Relaxed structures: Fm-3m Rh(100) on I41/a AgTcO4(001)

4 cells of Rh(100) on 1 of AgTcO4(001), with [01-1] along [100]; the film is strained by −2.6% and −2.6% in the plane and +2.3% along its normal. The learned potential PET-MAD placed the film on the substrate, for up to three pairs of terminations. DFT then relaxed up to 6 Å on each side of the interface, with the rest of the substrate held and the rest of the film rigid, and the same atoms of each slab alone.

The slab of I41/a AgTcO4(001) alone (8 Ag, 32 O and 8 Tc atoms), relaxed in r2SCAN+rVV10:
48
Lattice="5.2266 0 0 0 5.2266 0 0 0 35.84" pbc="T T F"
O 3.758 0.839 6.787
O 1.46 4.388 6.786
Tc 2.61 5.226 7.736
Ag 5.222 2.612 7.869
O 1.785 1.201 8.682
O 3.436 4.027 8.685
O 4.447 1.225 9.775
O 0.774 4.006 9.768
Tc 5.226 0.001 10.714
Ag 2.609 2.612 10.651
O 1.219 0.755 11.673
O 4.009 4.471 11.675
O 4 1.883 12.66
O 1.227 3.343 12.66
Ag 2.613 0 13.626
Tc 0 2.613 13.626
O 0.73 1.387 14.592
O 4.497 3.84 14.592
O 3.343 1.387 15.522
O 1.883 3.84 15.522
Ag 0 0 16.488
Tc 2.613 2.613 16.488
O 1.387 1.883 17.454
O 3.84 3.343 17.454
O 3.84 0.73 18.383
O 1.387 4.497 18.383
Tc 2.613 0 19.349
Ag 0 2.613 19.349
O 1.883 1.227 20.315
O 3.343 4 20.315
O 4.497 1.227 21.245
O 0.73 4 21.245
Tc 0 0 22.211
Ag 2.613 2.613 22.211
O 1.227 0.73 23.177
O 4 4.497 23.177
O 4.008 1.865 24.147
O 1.221 3.361 24.144
Ag 2.613 0.004 25.138
Tc 0.001 2.616 25.11
O 0.773 1.401 26.069
O 4.456 3.836 26.062
O 3.427 1.404 27.116
O 1.804 3.841 27.114
Ag 0 0.006 27.925
Tc 2.619 2.625 28.056
O 1.468 1.817 29.026
O 3.775 3.44 29.015

The strained slab of Fm-3m Rh(100) alone (28 Rh atoms), relaxed in r2SCAN+rVV10:
28
Lattice="5.2266 0 0 0 5.2266 0 0 0 25.6" pbc="T T F"
Rh 1.718 1.492 7.057
Rh 4.332 1.493 7.057
Rh 1.716 4.105 7.057
Rh 4.33 4.107 7.057
Rh 0.407 0.186 8.936
Rh 3.021 0.186 8.935
Rh 0.408 2.799 8.935
Rh 3.021 2.799 8.936
Rh 1.712 1.494 10.867
Rh 4.325 1.494 10.866
Rh 1.712 4.107 10.866
Rh 4.325 4.107 10.866
Rh 0.405 0.189 12.801
Rh 3.018 0.189 12.801
Rh 0.405 2.802 12.801
Rh 3.018 2.802 12.801
Rh 1.713 1.495 14.736
Rh 4.326 1.495 14.736
Rh 1.713 4.108 14.736
Rh 4.326 4.108 14.736
Rh 0.408 0.186 16.666
Rh 3.021 0.186 16.666
Rh 0.408 2.799 16.666
Rh 3.021 2.799 16.666
Rh 1.717 1.493 18.543
Rh 4.331 1.493 18.543
Rh 1.717 4.106 18.543
Rh 4.331 4.106 18.543
